Relaxed crystal structures

ZnSn2Sb2 (I41/amd), relaxed in r2SCAN+rVV10:
{"group": "I4_1/amd", "origin": 1, "cell": {"a": 4.51, "c": 31.343}, "sites": [["Zn", "4a", 0, 0, 0], ["Sb", "8e", 0, 0, 0.2064], ["Sn", "8e", 0, 0, 0.4015]]}

ZnSnSb2 (Pmma), relaxed in r2SCAN+rVV10:
{"group": "Pmma", "cell": {"a": 4.508, "b": 4.465, "c": 12.37}, "sites": [["Sb", "2e", 0.25, 0, 0.0719], ["Zn", "2f", 0.25, 0.5, 0.1817], ["Sb", "2f", 0.25, 0.5, 0.708], ["Sn", "2e", 0.25, 0, 0.5672]]}

ZnSn2Sb2 (Imma), relaxed in r2SCAN+rVV10:
{"group": "Imma", "cell": {"a": 4.49, "b": 4.542, "c": 31.241}, "sites": [["Sb", "4e", 0, 0.25, 0.0282], ["Zn", "4e", 0, 0.25, 0.4284], ["Sb", "4e", 0, 0.25, 0.6146], ["Sn", "4e", 0, 0.25, 0.8298], ["Sn", "4e", 0, 0.25, 0.2231]]}

Zn2SnSb2 (Cmcm), relaxed in r2SCAN+rVV10:
{"group": "Cmcm", "cell": {"a": 4.406, "b": 28.032, "c": 4.542}, "sites": [["Sn", "4c", 0, 0.0295, 0.25], ["Sb", "4c", 0, 0.5924, 0.25], ["Zn", "4c", 0, 0.3608, 0.25], ["Sb", "4c", 0, 0.8067, 0.25], ["Zn", "4c", 0, 0.2418, 0.25]]}

Zn2SnSb2 (C2/m), relaxed in r2SCAN+rVV10:
{"group": "C2/m", "cell": {"a": 27.651, "b": 4.416, "c": 4.548, "beta": 90.82}, "sites": [["Sn", "4i", 0.0297, 0, 0.2523], ["Sb", "4i", 0.5934, 0, 0.2461], ["Zn", "4i", 0.3593, 0, 0.2535], ["Sb", "4i", 0.8052, 0, 0.1773], ["Zn", "4i", 0.2452, 0, 0.3187]]}

ZnSn2Sb2 (C2/m), relaxed in r2SCAN+rVV10:
{"group": "C2/m", "cell": {"a": 14.878, "b": 4.516, "c": 11.009, "beta": 120.28}, "sites": [["Sb", "4i", 0.0146, 0, 0.1377], ["Sn", "4i", 0.1941, 0, 0.9226], ["Zn", "4i", 0.4008, 0, 0.7361], ["Sn", "4i", 0.5948, 0, 0.4995], ["Sb", "4i", 0.7959, 0, 0.3275]]}

ZnSn2Sb2 (C2/m), relaxed in r2SCAN+rVV10:
{"group": "C2/m", "cell": {"a": 23.349, "b": 4.496, "c": 6.346, "beta": 105.98}, "sites": [["Sn", "4i", 0.9472, 0, 0.8218], ["Sb", "4i", 0.1542, 0, 0.0206], ["Zn", "4i", 0.3451, 0, 0.1884], ["Sb", "4i", 0.5578, 0, 0.4638], ["Sn", "4i", 0.7409, 0, 0.6208]]}

ZnSnSb2 (P2/m), relaxed in r2SCAN+rVV10:
{"group": "P2/m", "cell": {"a": 8.663, "b": 4.475, "c": 7.384, "beta": 116.68}, "sites": [["Zn", "2m", 0.1952, 0, 0.2659], ["Sb", "2m", 0.1529, 0, 0.885], ["Sb", "2n", 0.3226, 0.5, 0.4503], ["Sn", "2n", 0.331, 0.5, 0.8378]]}

ZnGe3Sb2 (Pmma), relaxed in r2SCAN+rVV10:
{"group": "Pmma", "cell": {"a": 4.19, "b": 4.199, "c": 17.885}, "sites": [["Ge", "2e", 0.25, 0, 0.0378], ["Sb", "2f", 0.25, 0.5, 0.128], ["Zn", "2f", 0.25, 0.5, 0.7878], ["Sb", "2e", 0.25, 0, 0.7045], ["Ge", "2e", 0.25, 0, 0.386], ["Ge", "2f", 0.25, 0.5, 0.4618]]}

CdZnSb2 (P21/m), relaxed in r2SCAN:
{"group": "P2_1/m", "cell": {"a": 4.688, "b": 4.42, "c": 11.623, "beta": 101.42}, "sites": [["Sb", "2e", 0.0064, 0.25, 0.079], ["Cd", "2e", 0.5645, 0.25, 0.2128], ["Sb", "2e", 0.2422, 0.25, 0.6321], ["Zn", "2e", 0.6908, 0.25, 0.5122]]}

HgZnSb2 (P21/m), relaxed in r2SCAN+rVV10:
{"group": "P2_1/m", "cell": {"a": 4.565, "b": 4.414, "c": 11.347, "beta": 101.57}, "sites": [["Sb", "2e", -0.0751, 0.25, 0.0705], ["Hg", "2e", 0.4616, 0.25, 0.2269], ["Sb", "2e", 0.2313, 0.25, 0.6365], ["Zn", "2e", 0.6739, 0.25, 0.5067]]}

ZnSn3Sb2 (Pmma), relaxed in r2SCAN+rVV10:
{"group": "Pmma", "cell": {"a": 4.527, "b": 4.527, "c": 18.945}, "sites": [["Sn", "2e", 0.25, 0, 0.0437], ["Sb", "2f", 0.25, 0.5, 0.1343], ["Zn", "2f", 0.25, 0.5, 0.7939], ["Sb", "2e", 0.25, 0, 0.7223], ["Sn", "2e", 0.25, 0, 0.3685], ["Sn", "2f", 0.25, 0.5, 0.4562]]}
